Relaxed structures: Pm-3m CsBr(110) on P63/mmc WSe2(0001)

4 cells of CsBr(110) on 11 of WSe2(0001), with [001] along [5-4-10]; the film is strained by +3.5% and −2.9% in the plane and +0.0% along its normal. The learned potential PET-MAD placed the film on the substrate, for up to three pairs of terminations. DFT then relaxed up to 6 Å on each side of the interface, with the rest of the substrate held and the rest of the film rigid, and the same atoms of each slab alone.

The interface (24 Br, 24 Cs, 88 Se and 44 W atoms), relaxed in r2SCAN+rVV10:
180
Lattice="-1.6497 8.5719 0 -11.5476 -2.8573 0 0 0 56" pbc="T T F"
Se -9.892 -1.912 7.089
Se -11.541 0.946 7.089
Se -8.242 0.946 7.089
Se -4.943 0.946 7.089
Se -1.643 0.946 7.089
Se -9.892 3.803 7.089
Se -6.592 3.803 7.089
Se -3.293 3.803 7.089
Se -8.242 6.66 7.089
Se -4.943 6.66 7.089
Se -1.643 6.66 7.089
W -11.544 -0.959 8.753
W -8.245 -0.959 8.753
W -4.945 -0.959 8.753
W -9.894 1.898 8.753
W -6.595 1.898 8.753
W -3.296 1.898 8.753
W -11.544 4.755 8.753
W -8.245 4.755 8.753
W -4.945 4.755 8.753
W -1.646 4.755 8.753
W -3.296 7.613 8.753
Se -9.894 -1.912 10.413
Se -11.544 0.945 10.413
Se -8.245 0.945 10.413
Se -4.945 0.945 10.413
Se -1.646 0.945 10.413
Se -9.894 3.803 10.413
Se -6.595 3.802 10.413
Se -3.296 3.802 10.413
Se -8.245 6.66 10.413
Se -4.945 6.66 10.413
Se -1.646 6.66 10.413
Se -11.548 -0.952 13.729
Se -8.248 -0.952 13.729
Se -4.949 -0.952 13.729
Se -9.898 1.905 13.729
Se -6.599 1.905 13.729
Se -3.299 1.905 13.729
Se -11.548 4.762 13.729
Se -8.248 4.762 13.729
Se -4.949 4.762 13.729
Se -1.65 4.762 13.729
Se -3.299 7.619 13.729
W -9.898 -1.905 15.395
W -11.548 0.952 15.395
W -8.248 0.952 15.395
W -4.949 0.952 15.395
W -1.65 0.952 15.395
W -9.898 3.81 15.395
W -6.599 3.81 15.395
W -3.299 3.81 15.395
W -8.248 6.667 15.395
W -4.949 6.667 15.395
W -1.65 6.667 15.395
Se -11.548 -0.952 17.062
Se -8.248 -0.952 17.062
Se -4.949 -0.952 17.062
Se -9.898 1.905 17.062
Se -6.599 1.905 17.062
Se -3.299 1.905 17.062
Se -11.548 4.762 17.062
Se -8.248 4.762 17.062
Se -4.949 4.762 17.062
Se -1.65 4.762 17.062
Se -3.299 7.619 17.062
Se -9.898 -1.905 20.271
Se -11.548 0.952 20.271
Se -8.248 0.952 20.271
Se -4.949 0.952 20.271
Se -1.65 0.952 20.271
Se -9.898 3.81 20.271
Se -6.599 3.81 20.271
Se -3.299 3.81 20.271
Se -8.248 6.667 20.271
Se -4.949 6.667 20.271
Se -1.65 6.667 20.271
W -11.548 -0.952 21.937
W -8.248 -0.952 21.937
W -4.949 -0.952 21.937
W -9.898 1.905 21.937
W -6.599 1.905 21.937
W -3.299 1.905 21.937
W -11.548 4.762 21.937
W -8.248 4.762 21.937
W -4.949 4.762 21.937
W -1.65 4.762 21.937
W -3.299 7.619 21.937
Se -9.898 -1.905 23.603
Se -11.548 0.952 23.603
Se -8.248 0.952 23.603
Se -4.949 0.952 23.603
Se -1.65 0.952 23.603
Se -9.898 3.81 23.603
Se -6.599 3.81 23.603
Se -3.299 3.81 23.603
Se -8.248 6.667 23.603
Se -4.949 6.667 23.603
Se -1.65 6.667 23.603
Se -11.543 -0.959 26.888
Se -8.248 -0.965 26.9
Se -4.952 -0.967 26.88
Se -9.896 1.896 26.899
Se -6.604 1.892 26.887
Se -3.297 1.891 26.885
Se -8.247 4.75 26.896
Se -4.956 4.748 26.884
Se -11.545 4.754 26.896
Se -1.645 4.754 26.881
Se -3.294 7.61 26.886
W -4.956 0.935 28.547
W -3.297 3.805 28.542
W -4.95 6.657 28.545
W -9.904 -1.914 28.564
W -11.554 0.942 28.558
W -8.244 0.942 28.563
W -1.64 0.943 28.553
W -9.897 3.804 28.563
W -6.599 3.79 28.562
W -8.24 6.655 28.561
W -1.649 6.652 28.556
Se -11.551 -0.955 30.232
Se -8.244 -0.97 30.227
Se -4.938 -0.963 30.218
Se -9.902 1.896 30.226
Se -6.592 1.886 30.23
Se -3.301 1.896 30.198
Se -11.554 4.751 30.228
Se -8.239 4.751 30.229
Se -4.946 4.75 30.215
Se -1.658 4.75 30.22
Se -3.301 7.609 30.216
Br -11.504 -2.462 33.721
Br -6.537 3.304 33.735
Br -5.747 -1.006 33.788
Cs -9.015 0.43 33.757
Br -12.302 1.834 33.781
Cs -9.853 4.698 33.75
Cs -4.077 6.132 33.758
Cs -3.246 1.846 33.878
Br -8.616 -1.729 36.743
Br -9.43 2.562 36.746
Cs -12.728 3.99 36.741
Cs -6.966 5.415 36.745
Cs -11.898 -0.301 36.75
Br -2.835 -0.309 36.765
Cs -6.145 1.132 36.754
Br -3.659 3.999 36.766
Br -11.496 -2.441 39.76
Br -5.722 -1.013 39.76
Cs -9.021 0.416 39.76
Br -12.321 1.845 39.76
Cs -3.248 1.845 39.76
Br -6.547 3.273 39.76
Cs -9.846 4.702 39.76
Cs -4.072 6.131 39.76
Br -8.609 -1.727 42.781
Cs -11.908 -0.298 42.781
Br -2.835 -0.298 42.781
Cs -6.134 1.13 42.781
Br -9.434 2.559 42.781
Cs -12.733 3.988 42.781
Br -3.66 3.988 42.781
Cs -6.959 5.416 42.781
Br -11.501 -2.446 45.814
Br -5.727 -1.017 45.814
Cs -9.009 0.425 45.811
Br -12.326 1.84 45.814
Cs -3.236 1.854 45.811
Br -6.552 3.269 45.814
Cs -9.834 4.711 45.811
Cs -4.06 6.14 45.811
Br -8.612 -1.73 48.836
Cs -11.909 -0.299 48.822
Br -2.838 -0.302 48.836
Cs -6.135 1.13 48.822
Br -9.437 2.556 48.836
Cs -12.733 3.987 48.822
Br -3.663 3.984 48.836
Cs -6.96 5.416 48.822

The strained slab of Pm-3m CsBr(110) alone (24 Br and 24 Cs atoms), relaxed in r2SCAN+rVV10:
48
Lattice="-1.6497 8.5719 0 -11.5476 -2.8573 0 0 0 28.8" pbc="T T F"
Br -11.502 -2.434 6.82
Br -5.73 -1.015 6.828
Cs -9.024 0.419 6.835
Br -12.33 1.849 6.828
Cs -3.252 1.847 6.845
Br -6.552 3.272 6.822
Cs -9.844 4.705 6.846
Cs -4.071 6.134 6.832
Br -8.611 -1.722 9.85
Cs -11.911 -0.301 9.858
Br -2.84 -0.303 9.851
Cs -6.129 1.134 9.87
Br -9.437 2.556 9.855
Cs -12.73 3.988 9.872
Br -3.662 3.993 9.855
Cs -6.962 5.406 9.86
Br -11.491 -2.446 12.904
Br -5.717 -1.017 12.904
Cs -9.017 0.412 12.904
Br -12.316 1.84 12.904
Cs -3.243 1.84 12.904
Br -6.542 3.269 12.904
Cs -9.842 4.697 12.904
Cs -4.068 6.126 12.904
Br -8.604 -1.731 15.925
Cs -11.904 -0.303 15.925
Br -2.831 -0.303 15.925
Cs -6.13 1.126 15.925
Br -9.429 2.555 15.925
Cs -12.729 3.983 15.925
Br -3.655 3.983 15.925
Cs -6.955 5.412 15.925
Br -11.496 -2.45 18.958
Br -5.722 -1.021 18.958
Cs -9.005 0.421 18.955
Br -12.321 1.836 18.958
Cs -3.231 1.849 18.955
Br -6.547 3.265 18.958
Cs -9.83 4.707 18.955
Cs -4.056 6.135 18.955
Br -8.607 -1.735 21.98
Cs -11.904 -0.303 21.966
Br -2.833 -0.306 21.98
Cs -6.13 1.126 21.966
Br -9.432 2.551 21.98
Cs -12.729 3.983 21.966
Br -3.658 3.98 21.98
Cs -6.955 5.412 21.966
